Computed properties of Cs2NaLiMn2Te4 (C222)

This crystal was built from CsLiMnTe2 (I-4m2; itself a constructed crystal) by replacing 50% of the Li by Na in an ordered pattern.

We optimised the atoms and lattice with plane-wave HSE06 in our DFT code, keeping the symmetry. For comparison we relaxed it with r2SCAN (our DFT code).

Computing times, on virtual CPUs of a shared AMD EPYC server
Method | k-points | One run
HSE06 (our DFT code) | 3×3×3 | 1.7 min on 4 CPUs
r2SCAN (our DFT code) | 4×4×4 | 3.1 min on 2 CPUs
r2SCAN+rVV10 (our DFT code) | 4×4×4 | 79 s on 2 CPUs
LC-ωPBE (our DFT code) | 3×3×3 | 4 min on 4 CPUs
PBEsol+DMFT (w2dynamics) | 6×6×6 | not given
One run is the wall time to compute the 10-atom cell from scratch, at fixed geometry with those k-points, plus any analysis of its bands, orbitals and charges, which differs between methods. Semilocal runs correct the energies, forces and stresses of HSE06 (our DFT code) and LC-ωPBE (our DFT code) for a coarse k-mesh, and a single run's time leaves them out. DMFT's k-points and times are for primitive cells, which can have fewer atoms, and one run covers its bands and all the iterations of its loop.

Spin-orbit coupling is left out of the properties listed below, though the crystal holds Te. The formation energy's elemental references include antiferromagnetic fcc Mn. The HSE06 k-mesh is coarse, which can put its gap about 0.05 eV off. Bulk Cs2NaLiMn2Te4 was computed with parallel spins. At its relaxed geometry under PBEsol, the lower of two antiparallel starts ends about 115 meV per magnetic atom lower, so the moment, gap and stability given are not the ground state's.

{"space_group": "C222 (No. 21)", "abc_angstrom": [6.665, 15.737, 6.663], "angles": [90, 90, 90], "sites": [["Na", "2c", 0, 0.5, 0.5], ["Li", "2a", 0, 0, 0], ["Mn", "2d", 0, 0, 0.5], ["Mn", "2b", 0, 0.5, 0], ["Te", "8l", 0.2379, 0.1014, 0.2378], ["Cs", "4k", 0.25, 0.25, 0.7481]]}

At 0 K, HSE06 finds no imaginary vibration at the zone centre. Its HSE06 energy of mixing from CsLiMnTe2 and CsNaMnTe2 in the I-4m2 structure is −3 meV/atom.

Band gap (eV): HSE06 gives 2.38, r2SCAN gives 1.53
Formation energy (eV/atom): HSE06 gives −1.055, r2SCAN gives −1.055
Spin moment per atom (μB): HSE06 gives 1.00, r2SCAN gives 1.00
Volume per atom (Å³): HSE06 gives 34.94, r2SCAN gives 34.49

LC-ωPBE typically makes a semiconductor's gap 4.5 eV too wide. The hybrid LC-ωPBE in our DFT code disagrees on the band gap, giving 6.71 eV. PBEsol in our DFT code disagrees on the band gap, giving 0.56 eV. OFR2 in the program VASP has no result, as it failed a test of convergence. Dynamical mean-field theory (PBEsol+DMFT in w2dynamics; U = 6 eV and J = 0.76 eV on Mn d; a static U of 2 eV on Te p) describes the paramagnet at 600 K. Such results depend on U and J, and a gap is typically 0.6 eV off. The paramagnet is an insulator, whose gap is set by a wide band with few states. It has a gap of about 2.6 eV and unscreened d moments of up to 4.8 μB.